Relaxed structures: F-43m LiZnP(110) on F-43m TbNiSb(110)

4 cells of LiZnP(110) on 3 of TbNiSb(110), with [1-10] along [1-1-2]; the film is strained by −3.9% and −3.9% in the plane and +1.6% along its normal. The learned potential PET-MAD placed the film on the substrate, for up to three pairs of terminations. DFT then relaxed up to 6 Å on each side of the interface, with the rest of the substrate held and the rest of the film rigid, and the same atoms of each slab alone.

The interface (44 Li, 30 Ni, 44 P, 30 Sb, 30 Tb and 44 Zn atoms), relaxed in r2SCAN+rVV10:
222
Lattice="4.466 6.3159 0 -8.932 6.3159 0 0 0 57.6" pbc="T T F"
Tb -2.236 3.202 7.218
Tb 2.23 3.202 7.218
Sb -6.699 6.381 7.158
Sb -2.233 6.381 7.158
Sb 2.233 6.381 7.158
Tb -2.236 9.518 7.218
Ni -0.003 1.513 7.409
Ni -4.47 7.829 7.409
Ni -0.004 7.829 7.409
Sb -4.468 3.17 9.443
Sb -0.002 3.17 9.443
Sb -4.468 9.486 9.443
Ni -2.233 4.714 9.46
Ni 2.233 4.714 9.46
Tb -4.465 6.309 9.466
Tb 0 6.309 9.466
Ni -2.233 11.03 9.46
Tb -4.465 12.625 9.466
Ni 0 1.579 11.692
Tb -2.233 3.158 11.692
Tb 2.233 3.158 11.692
Sb -6.699 6.316 11.692
Sb -2.233 6.316 11.692
Sb 2.233 6.316 11.692
Ni -4.466 7.895 11.692
Ni 0 7.895 11.692
Tb -2.233 9.474 11.692
Tb 0 0 13.925
Sb -4.466 3.158 13.925
Sb 0 3.158 13.925
Ni -6.699 4.737 13.925
Ni -2.233 4.737 13.925
Ni 2.233 4.737 13.925
Tb -4.466 6.316 13.925
Tb 0 6.316 13.925
Sb -4.466 9.474 13.925
Ni 0 1.579 16.157
Tb -2.233 3.158 16.157
Tb 2.233 3.158 16.157
Sb -6.699 6.316 16.157
Sb -2.233 6.316 16.157
Sb 2.233 6.316 16.157
Ni -4.466 7.895 16.157
Ni 0 7.895 16.157
Tb -2.233 9.474 16.157
Tb 0 0 18.39
Sb -4.466 3.158 18.39
Sb 0 3.158 18.39
Ni -6.699 4.737 18.39
Ni -2.233 4.737 18.39
Ni 2.233 4.737 18.39
Tb -4.466 6.316 18.39
Tb 0 6.316 18.39
Sb -4.466 9.474 18.39
Ni 0 1.579 20.624
Tb -2.233 3.158 20.624
Tb 2.233 3.158 20.624
Sb -6.699 6.316 20.624
Sb -2.233 6.316 20.624
Sb 2.233 6.316 20.624
Ni -4.466 7.895 20.624
Ni 0 7.895 20.624
Tb -2.233 9.474 20.624
Sb 0.023 3.135 22.841
Ni -2.242 4.738 22.828
Ni 2.251 4.725 22.838
Tb 0.001 6.286 22.841
Sb -0.009 9.451 22.834
Tb -4.44 12.607 22.83
Tb -4.478 6.313 22.884
Sb -4.451 9.461 22.87
Ni -2.217 11.034 22.869
Ni 0.024 1.531 25.014
Tb -2.256 3.135 25.018
Sb 2.279 6.337 25.039
Sb -2.24 6.284 25.075
Ni 0.003 7.822 25.064
Tb -6.666 9.511 25.105
Tb -2.187 9.465 25.111
Sb -6.719 6.317 25.16
Ni -4.441 7.923 25.153
Sb 0.041 3.161 27.035
Ni -2.265 4.7 27.263
Tb -0.032 6.15 27.288
Sb 0.073 9.33 27.267
Sb -4.412 9.54 27.29
Tb -4.41 6.239 27.374
Ni -2.351 11.104 27.395
Tb -0.087 0.105 27.455
Ni 2.311 4.075 28.181
Li -1.355 3.735 29.398
P -5.871 5.105 29.537
Zn -2.651 5.705 29.515
P 0.917 5.014 29.73
Li 1.081 7.604 29.725
P -3.401 7.98 29.674
Zn -1.25 9.017 29.674
Li -5.769 7.53 29.769
Li -3.566 10.417 29.758
P -1.061 1.472 29.855
Zn 0.941 2.645 29.953
Zn 3.16 5.508 30.067
Li -4.535 4.31 31.555
Zn -6.774 5.705 31.713
Zn -2.208 2.466 31.835
P -2.193 4.849 31.755
Li -2.291 7.251 31.818
P -0.058 8.155 31.765
Zn -4.464 8.738 31.82
Li -0.048 0.863 31.921
Li 2.087 4.141 31.889
Zn -0.019 5.772 31.87
P -6.756 8.088 31.858
P -4.512 11.101 31.911
P -5.614 4.905 33.801
Zn -3.357 5.626 33.823
Zn -1.13 8.864 33.839
P -1.15 1.719 33.891
Zn 1.081 2.537 33.895
Li -1.18 4.119 33.857
P 1.069 4.925 33.894
Zn 3.324 5.647 33.907
Li -5.646 7.279 33.877
Li 1.036 7.326 33.859
P -3.357 8.007 33.864
Li -3.389 10.402 33.898
Li -0.058 0.962 35.914
Zn -2.252 2.512 35.913
Li -4.524 4.12 35.914
Li 2.175 4.12 35.914
P -2.266 4.89 35.914
Zn -6.718 5.67 35.913
Zn -0.019 5.67 35.913
Li -2.291 7.278 35.914
P -6.732 8.048 35.914
P -0.033 8.048 35.914
Zn -4.485 8.828 35.913
P -4.499 11.206 35.914
P -1.15 1.732 37.959
Zn 1.098 2.512 37.957
Li -1.175 4.12 37.958
P -5.616 4.89 37.959
P 1.083 4.89 37.959
Zn -3.368 5.67 37.957
Zn 3.331 5.67 37.957
Li -5.641 7.278 37.958
Li 1.058 7.278 37.958
P -3.383 8.048 37.959
Zn -1.135 8.828 37.957
Li -3.408 10.436 37.958
Li -0.058 0.962 40.003
Zn -2.252 2.512 40.002
Li -4.524 4.12 40.003
Li 2.175 4.12 40.003
P -2.266 4.89 40.003
Zn -6.718 5.67 40.002
Zn -0.019 5.67 40.002
Li -2.291 7.278 40.003
P -6.732 8.048 40.003
P -0.033 8.048 40.003
Zn -4.485 8.828 40.002
P -4.499 11.206 40.003
P -1.15 1.732 42.048
Zn 1.098 2.512 42.046
Li -1.175 4.12 42.047
P -5.616 4.89 42.048
P 1.083 4.89 42.048
Zn -3.368 5.67 42.046
Zn 3.331 5.67 42.046
Li -5.641 7.278 42.047
Li 1.058 7.278 42.047
P -3.383 8.048 42.048
Zn -1.135 8.828 42.046
Li -3.408 10.436 42.047
Li -0.058 0.962 44.091
Zn -2.252 2.512 44.09
Li -4.524 4.12 44.091
Li 2.175 4.12 44.091
P -2.266 4.89 44.092
Zn -6.718 5.67 44.09
Zn -0.019 5.67 44.09
Li -2.291 7.278 44.091
P -6.732 8.048 44.092
P -0.033 8.048 44.092
Zn -4.485 8.828 44.09
P -4.499 11.206 44.092
P -1.156 1.738 46.117
Zn 1.092 2.516 46.116
Li -1.181 4.127 46.128
P -5.622 4.896 46.117
P 1.077 4.896 46.117
Zn -3.374 5.674 46.116
Zn 3.325 5.674 46.116
Li -5.647 7.285 46.128
Li 1.052 7.285 46.128
P -3.389 8.054 46.117
Zn -1.141 8.832 46.116
Li -3.414 10.442 46.128
Li -0.033 0.946 48.107
Li -4.498 4.104 48.107
Li 2.2 4.104 48.107
Li -2.266 7.262 48.107
Zn -2.212 2.486 48.215
P -2.24 4.874 48.187
Zn -6.678 5.644 48.215
Zn 0.021 5.644 48.215
P -6.706 8.032 48.187
P -0.007 8.032 48.187
Zn -4.445 8.801 48.215
P -4.473 11.19 48.187
Zn 0.829 2.707 49.801
Zn -3.637 5.865 49.801
Zn 3.062 5.865 49.801
Zn -1.404 9.023 49.801
P -1.184 1.764 50.284
P -5.65 4.922 50.284
P 1.049 4.922 50.284
P -3.417 8.08 50.284
Li -1.268 4.195 50.468
Li -5.734 7.353 50.468
Li 0.965 7.353 50.468
Li -3.501 10.511 50.468

The strained slab of F-43m LiZnP(110) alone (44 Li, 44 P and 44 Zn atoms), relaxed in r2SCAN+rVV10:
132
Lattice="4.466 6.3159 0 -8.932 6.3159 0 0 0 34.56" pbc="T T F"
Li -1.258 4.148 6.771
Li -5.724 7.306 6.77
Li 0.974 7.306 6.773
Li -3.491 10.464 6.771
P -1.147 1.7 6.966
P -5.613 4.858 6.966
P 1.086 4.858 6.965
P -3.38 8.016 6.966
Zn 0.857 2.652 7.475
Zn -3.609 5.81 7.475
Zn 3.09 5.81 7.475
Zn -1.376 8.968 7.475
Zn -2.186 2.434 9.038
Zn -6.652 5.592 9.038
Zn 0.047 5.592 9.038
Zn -4.419 8.75 9.038
P -2.209 4.82 9.086
P -6.675 7.978 9.086
P 0.024 7.978 9.086
P -4.442 11.135 9.086
Li -0.012 0.898 9.154
Li -4.478 4.056 9.154
Li 2.221 4.055 9.154
Li -2.245 7.214 9.154
Li -1.156 4.074 11.144
Li -5.622 7.232 11.144
Li 1.077 7.232 11.144
Li -3.389 10.39 11.144
P -1.121 1.681 11.151
Zn 1.124 2.462 11.16
P -5.587 4.839 11.151
P 1.112 4.839 11.151
Zn -3.342 5.62 11.16
Zn 3.357 5.62 11.16
P -3.354 7.997 11.151
Zn -1.109 8.778 11.16
Li -0.026 0.907 13.191
Zn -2.22 2.457 13.19
Li -4.492 4.065 13.191
Li 2.207 4.065 13.191
P -2.234 4.835 13.191
Zn -6.686 5.615 13.19
Zn 0.013 5.615 13.19
Li -2.259 7.223 13.191
P -6.7 7.993 13.191
P -0.001 7.993 13.191
Zn -4.453 8.773 13.19
P -4.467 11.151 13.191
P -1.118 1.677 15.236
Zn 1.13 2.457 15.234
Li -1.143 4.065 15.235
P -5.584 4.835 15.236
P 1.115 4.835 15.236
Zn -3.336 5.615 15.234
Zn 3.363 5.615 15.234
Li -5.609 7.223 15.235
Li 1.091 7.223 15.235
P -3.351 7.993 15.236
Zn -1.103 8.773 15.234
Li -3.376 10.381 15.235
Li -0.026 0.907 17.279
Zn -2.22 2.457 17.279
Li -4.492 4.065 17.279
Li 2.207 4.065 17.279
P -2.234 4.835 17.28
Zn -6.686 5.615 17.279
Zn 0.013 5.615 17.279
Li -2.259 7.223 17.279
P -6.7 7.993 17.28
P -0.001 7.993 17.28
Zn -4.453 8.773 17.279
P -4.467 11.151 17.28
P -1.118 1.677 19.325
Zn 1.13 2.457 19.323
Li -1.143 4.065 19.324
P -5.584 4.835 19.325
P 1.115 4.835 19.325
Zn -3.336 5.615 19.323
Zn 3.363 5.615 19.323
Li -5.609 7.223 19.324
Li 1.091 7.223 19.324
P -3.351 7.993 19.325
Zn -1.103 8.773 19.323
Li -3.376 10.381 19.324
Li -0.026 0.907 21.368
Zn -2.22 2.457 21.367
Li -4.492 4.065 21.368
Li 2.207 4.065 21.368
P -2.234 4.835 21.369
Zn -6.686 5.615 21.367
Zn 0.013 5.615 21.367
Li -2.259 7.223 21.368
P -6.7 7.993 21.369
P -0.001 7.993 21.369
Zn -4.453 8.773 21.367
P -4.467 11.151 21.369
P -1.124 1.683 23.394
Zn 1.124 2.462 23.393
Li -1.149 4.072 23.405
P -5.59 4.841 23.394
P 1.109 4.841 23.394
Zn -3.342 5.619 23.393
Zn 3.357 5.619 23.393
Li -5.615 7.23 23.405
Li 1.084 7.23 23.405
P -3.357 7.999 23.394
Zn -1.109 8.777 23.393
Li -3.382 10.387 23.405
Li -0.001 0.891 25.384
Li -4.466 4.049 25.384
Li 2.232 4.049 25.384
Li -2.234 7.207 25.384
Zn -2.18 2.431 25.492
P -2.208 4.819 25.464
Zn -6.646 5.589 25.492
Zn 0.053 5.589 25.492
P -6.674 7.977 25.464
P 0.025 7.977 25.464
Zn -4.413 8.746 25.492
P -4.441 11.135 25.464
Zn 0.861 2.652 27.078
Zn -3.605 5.81 27.078
Zn 3.094 5.81 27.078
Zn -1.372 8.968 27.078
P -1.152 1.709 27.561
P -5.618 4.867 27.561
P 1.081 4.867 27.561
P -3.385 8.025 27.561
Li -1.236 4.14 27.745
Li -5.702 7.298 27.745
Li 0.997 7.298 27.745
Li -3.469 10.456 27.745
